Relaxed surfaces of CaAl2O4 (P21/m)

Miller indices refer to the conventional cell with roughly a = 5.6 Å, b = 3.8 Å, c = 7.1 Å, beta = 101.2°. A slab's termination, or an adsorbate's site, needn't be the most stable one. Unless it was free, the lattice is the bulk crystal's, which may come from another functional.

A (101) slab (8 Al, 4 Ca and 16 O atoms), relaxed in r2SCAN:
28
Lattice="3.7616 0 0 0 9.8048 0 0 0 21.1535" pbc="T T F"
O 0.94 2.124 7.365
O 0.94 5.836 7.647
Al 2.821 1.811 7.719
O 2.821 3.72 7.669
Al 0.94 3.986 7.662
O 2.821 0 7.814
Ca 2.821 7.492 7.931
Ca 0.94 0.321 9.214
O 0.94 4.01 9.509
Al 0.94 5.911 9.505
O 0.94 7.784 9.501
O 2.821 1.933 9.608
O 2.821 5.704 9.73
Al 2.821 3.741 9.795
O 0.94 6.021 11.424
Al 0.94 7.984 11.359
O 0.94 9.791 11.546
Al 2.821 5.814 11.648
O 2.821 7.714 11.644
O 2.821 3.941 11.653
Ca 2.821 1.598 11.94
Ca 0.94 4.232 13.222
O 0.94 1.919 13.34
Al 0.94 0.108 13.434
O 2.821 5.888 13.507
Al 2.821 7.738 13.491
O 0.94 8.005 13.484
O 2.821 9.6 13.788

A (101) slab with F added as an adsorbate (16 Al, 8 Ca, 1 F and 32 O atoms, net moment 1 μB), relaxed in r2SCAN with the first 28 atoms held:
57
Lattice="7.5231 0 0 0 9.8048 0 0 0 21.1535" pbc="T T F"
O 0.94 2.124 6.115
O 4.702 2.124 6.115
O 2.821 3.72 6.419
O 6.583 3.72 6.419
Al 0.94 3.986 6.412
Al 4.702 3.986 6.412
O 0.94 5.836 6.397
O 4.702 5.836 6.397
Al 2.821 1.811 6.469
Al 6.583 1.811 6.469
O 2.821 0 6.564
O 6.583 0 6.564
Ca 2.821 7.492 6.681
Ca 6.583 7.492 6.681
Ca 0.94 0.321 7.964
Ca 4.702 0.321 7.964
O 0.94 4.01 8.259
O 4.702 4.01 8.259
Al 0.94 5.911 8.255
Al 4.702 5.911 8.255
O 0.94 7.784 8.251
O 4.702 7.784 8.251
O 2.821 1.933 8.358
O 6.583 1.933 8.358
Al 2.821 3.741 8.545
Al 6.583 3.741 8.545
O 2.821 5.704 8.48
O 6.583 5.704 8.48
Al 0.982 7.982 10.147
Al 4.661 7.982 10.148
O 0.938 6.012 10.179
O 4.705 6.012 10.18
O 0.942 0.005 10.286
O 4.7 0.005 10.286
O 2.821 3.913 10.372
O 6.583 3.937 10.41
Al 2.821 5.796 10.391
Al 6.583 5.826 10.397
O 6.583 7.722 10.41
O 2.821 7.681 10.494
Ca 2.821 1.613 10.629
Ca 6.583 1.593 10.655
Ca 0.945 4.256 11.999
Ca 4.698 4.256 11.999
O 0.936 1.924 12.105
O 4.705 1.923 12.106
Al 0.928 0.112 12.166
Al 4.715 0.111 12.166
O 2.821 5.704 12.226
O 0.982 8.041 12.222
O 4.661 8.041 12.221
O 6.583 5.912 12.262
Al 6.583 7.754 12.251
O 2.821 0.094 12.474
Al 2.821 7.481 12.537
O 6.583 9.616 12.505
F 2.822 7.658 14.212

A (101) slab with F added as an adsorbate (16 Al, 8 Ca, 1 F and 32 O atoms, net moment 1 μB), relaxed in r2SCAN with the first 28 atoms held:
57
Lattice="7.5231 0 0 0 9.8048 0 0 0 21.1535" pbc="T T F"
O 0.94 2.124 6.115
O 4.702 2.124 6.115
O 2.821 3.72 6.419
O 6.583 3.72 6.419
Al 0.94 3.986 6.412
Al 4.702 3.986 6.412
O 0.94 5.836 6.397
O 4.702 5.836 6.397
Al 2.821 1.811 6.469
Al 6.583 1.811 6.469
O 2.821 0 6.564
O 6.583 0 6.564
Ca 2.821 7.492 6.681
Ca 6.583 7.492 6.681
Ca 0.94 0.321 7.964
Ca 4.702 0.321 7.964
O 0.94 4.01 8.259
O 4.702 4.01 8.259
Al 0.94 5.911 8.255
Al 4.702 5.911 8.255
O 0.94 7.784 8.251
O 4.702 7.784 8.251
O 2.821 1.933 8.358
O 6.583 1.933 8.358
Al 2.821 3.741 8.545
Al 6.583 3.741 8.545
O 2.821 5.704 8.48
O 6.583 5.704 8.48
Al 4.715 7.939 10.12
Al 0.931 7.974 10.094
O 0.944 6.038 10.166
O 4.701 6.017 10.178
O 4.728 0.026 10.343
O 0.923 9.784 10.307
O 2.813 3.938 10.395
O 6.57 3.913 10.395
Al 6.62 5.746 10.435
Al 2.799 5.806 10.383
O 2.823 7.747 10.37
O 6.584 7.701 10.41
Ca 2.749 1.625 10.72
Ca 6.661 1.633 10.659
O 4.715 1.791 12.003
O 0.88 1.849 12.111
Ca 4.623 4.401 12.133
Al 0.91 0.07 12.213
O 2.807 5.946 12.223
Al 2.799 7.739 12.218
O 4.697 7.934 12.2
O 0.941 8.006 12.248
Al 4.707 9.764 12.213
Ca 1.203 4.147 12.284
O 6.596 5.875 12.293
Al 6.601 7.69 12.255
O 6.547 9.538 12.606
O 2.848 9.577 12.56
F 3.076 3.438 13.304

A (101) slab (16 Al, 8 Ca and 32 O atoms), relaxed in r2SCAN with the first 28 atoms held:
56
Lattice="7.5231 0 0 0 9.8048 0 0 0 21.1535" pbc="T T F"
O 0.94 2.124 6.115
O 4.702 2.124 6.115
O 2.821 3.72 6.419
O 6.583 3.72 6.419
Al 0.94 3.986 6.412
Al 4.702 3.986 6.412
O 0.94 5.836 6.397
O 4.702 5.836 6.397
Al 2.821 1.811 6.469
Al 6.583 1.811 6.469
O 2.821 0 6.564
O 6.583 0 6.564
Ca 2.821 7.492 6.681
Ca 6.583 7.492 6.681
Ca 0.94 0.321 7.964
Ca 4.702 0.321 7.964
O 0.94 4.01 8.259
O 4.702 4.01 8.259
Al 0.94 5.911 8.255
Al 4.702 5.911 8.255
O 0.94 7.784 8.251
O 4.702 7.784 8.251
O 2.821 1.933 8.358
O 6.583 1.933 8.358
Al 2.821 3.741 8.545
Al 6.583 3.741 8.545
O 2.821 5.704 8.48
O 6.583 5.704 8.48
Al 0.941 7.984 10.108
Al 4.702 7.984 10.109
O 0.94 6.022 10.174
O 4.702 6.022 10.175
O 0.94 9.791 10.295
O 4.702 9.791 10.296
O 2.821 3.941 10.402
O 6.583 3.941 10.402
Al 2.821 5.814 10.399
Al 6.583 5.814 10.399
O 2.821 7.715 10.395
O 6.583 7.715 10.395
Ca 2.821 1.598 10.69
Ca 6.583 1.599 10.691
Ca 0.94 4.232 11.973
Ca 4.702 4.232 11.973
O 0.939 1.92 12.088
O 4.701 1.92 12.089
Al 0.94 0.109 12.185
Al 4.702 0.109 12.185
Al 2.821 7.739 12.242
Al 6.583 7.739 12.242
O 0.941 8.006 12.238
O 4.702 8.005 12.237
O 2.821 5.887 12.257
O 6.583 5.888 12.257
O 2.821 9.601 12.536
O 6.583 9.601 12.536

A (101) slab (16 Al, 8 Ca and 32 O atoms), relaxed in HSE06+D4 with the first 28 atoms held:
56
Lattice="7.5231 0 0 0 9.8048 0 0 0 21.1535" pbc="T T F"
O 0.94 2.124 6.115
O 4.702 2.124 6.115
O 2.821 3.72 6.419
O 6.583 3.72 6.419
Al 0.94 3.986 6.412
Al 4.702 3.986 6.412
O 0.94 5.836 6.397
O 4.702 5.836 6.397
Al 2.821 1.811 6.469
Al 6.583 1.811 6.469
O 2.821 0 6.564
O 6.583 0 6.564
Ca 2.821 7.492 6.681
Ca 6.583 7.492 6.681
Ca 0.94 0.321 7.964
Ca 4.702 0.321 7.964
O 0.94 4.01 8.259
O 4.702 4.01 8.259
Al 0.94 5.911 8.255
Al 4.702 5.911 8.255
O 0.94 7.784 8.251
O 4.702 7.784 8.251
O 2.821 1.933 8.358
O 6.583 1.933 8.358
Al 2.821 3.741 8.545
Al 6.583 3.741 8.545
O 2.821 5.704 8.48
O 6.583 5.704 8.48
Al 0.94 7.98 10.095
Al 4.702 7.98 10.095
O 0.94 6.019 10.162
O 4.702 6.019 10.162
O 0.94 9.788 10.266
O 4.702 9.788 10.266
O 2.821 3.944 10.393
O 6.583 3.944 10.393
Al 2.821 5.819 10.379
Al 6.583 5.819 10.379
O 2.821 7.714 10.363
O 6.583 7.714 10.363
Ca 2.821 1.595 10.67
Ca 6.583 1.595 10.67
Ca 0.94 4.234 11.929
Ca 4.702 4.234 11.929
O 0.94 1.913 12.05
O 4.702 1.913 12.05
Al 0.94 0.104 12.14
Al 4.702 0.104 12.14
O 2.821 5.897 12.23
O 6.583 5.897 12.23
Al 2.821 7.741 12.2
Al 6.583 7.741 12.2
O 0.94 8.006 12.186
O 4.702 8.006 12.186
O 2.821 9.593 12.501
O 6.583 9.593 12.501

A (101) slab with F added as an adsorbate (16 Al, 8 Ca, 1 F and 32 O atoms, net moment 1 μB), relaxed in HSE06+D4 with the first 28 atoms held:
57
Lattice="7.5231 0 0 0 9.8048 0 0 0 21.1535" pbc="T T F"
O 0.94 2.124 6.115
O 4.702 2.124 6.115
O 2.821 3.72 6.419
O 6.583 3.72 6.419
Al 0.94 3.986 6.412
Al 4.702 3.986 6.412
O 0.94 5.836 6.397
O 4.702 5.836 6.397
Al 2.821 1.811 6.469
Al 6.583 1.811 6.469
O 2.821 0 6.564
O 6.583 0 6.564
Ca 2.821 7.492 6.681
Ca 6.583 7.492 6.681
Ca 0.94 0.321 7.964
Ca 4.702 0.321 7.964
O 0.94 4.01 8.259
O 4.702 4.01 8.259
Al 0.94 5.911 8.255
Al 4.702 5.911 8.255
O 0.94 7.784 8.251
O 4.702 7.784 8.251
O 2.821 1.933 8.358
O 6.583 1.933 8.358
Al 2.821 3.741 8.545
Al 6.583 3.741 8.545
O 2.821 5.704 8.48
O 6.583 5.704 8.48
Al 0.985 7.972 10.134
Al 4.658 7.972 10.135
O 0.939 6.01 10.168
O 4.704 6.01 10.168
O 0.95 9.797 10.258
O 4.693 9.797 10.258
O 2.821 3.909 10.357
O 6.583 3.941 10.397
Al 2.821 5.786 10.372
Al 6.583 5.827 10.381
O 6.583 7.719 10.389
O 2.821 7.668 10.484
Ca 2.821 1.616 10.611
Ca 6.583 1.613 10.635
Ca 0.942 4.234 11.958
Ca 4.7 4.234 11.958
Al 0.896 0.116 12.117
Al 4.746 0.115 12.117
O 0.934 1.914 12.053
O 4.707 1.913 12.054
O 2.821 5.68 12.201
O 6.583 5.914 12.238
Al 6.583 7.745 12.218
O 0.993 8.051 12.192
O 4.65 8.051 12.192
O 2.821 0.114 12.475
Al 2.821 7.442 12.5
O 6.583 9.604 12.469
F 2.822 7.654 14.166

A (101) slab with F added as an adsorbate (16 Al, 8 Ca, 1 F and 32 O atoms, net moment 1 μB), relaxed in HSE06+D4 with the first 28 atoms held:
57
Lattice="7.5231 0 0 0 9.8048 0 0 0 21.1535" pbc="T T F"
O 0.94 2.124 6.115
O 4.702 2.124 6.115
O 2.821 3.72 6.419
O 6.583 3.72 6.419
Al 0.94 3.986 6.412
Al 4.702 3.986 6.412
O 0.94 5.836 6.397
O 4.702 5.836 6.397
Al 2.821 1.811 6.469
Al 6.583 1.811 6.469
O 2.821 0 6.564
O 6.583 0 6.564
Ca 2.821 7.492 6.681
Ca 6.583 7.492 6.681
Ca 0.94 0.321 7.964
Ca 4.702 0.321 7.964
O 0.94 4.01 8.259
O 4.702 4.01 8.259
Al 0.94 5.911 8.255
Al 4.702 5.911 8.255
O 0.94 7.784 8.251
O 4.702 7.784 8.251
O 2.821 1.933 8.358
O 6.583 1.933 8.358
Al 2.821 3.741 8.545
Al 6.583 3.741 8.545
O 2.821 5.704 8.48
O 6.583 5.704 8.48
Al 0.925 7.935 10.101
Al 4.71 7.969 10.079
O 0.942 6.019 10.166
O 4.697 6.043 10.15
O 0.913 0.026 10.319
O 2.818 7.745 10.342
O 4.713 9.783 10.28
O 2.826 3.936 10.392
O 6.612 3.914 10.381
Al 6.536 5.746 10.416
Al 2.848 5.808 10.365
O 6.578 7.703 10.379
Ca 6.484 1.641 10.643
Ca 2.887 1.606 10.677
O 0.919 1.779 11.975
O 4.731 1.839 12.09
Ca 0.994 4.453 12.107
Al 4.719 0.063 12.172
O 2.833 5.955 12.2
Al 2.839 7.741 12.178
Al 6.561 7.694 12.213
O 0.942 7.929 12.163
O 4.698 8.008 12.207
Al 0.927 9.745 12.169
Ca 4.34 4.107 12.337
O 6.579 5.891 12.268
O 2.784 9.568 12.523
O 6.614 9.534 12.565
F 2.485 3.48 13.355
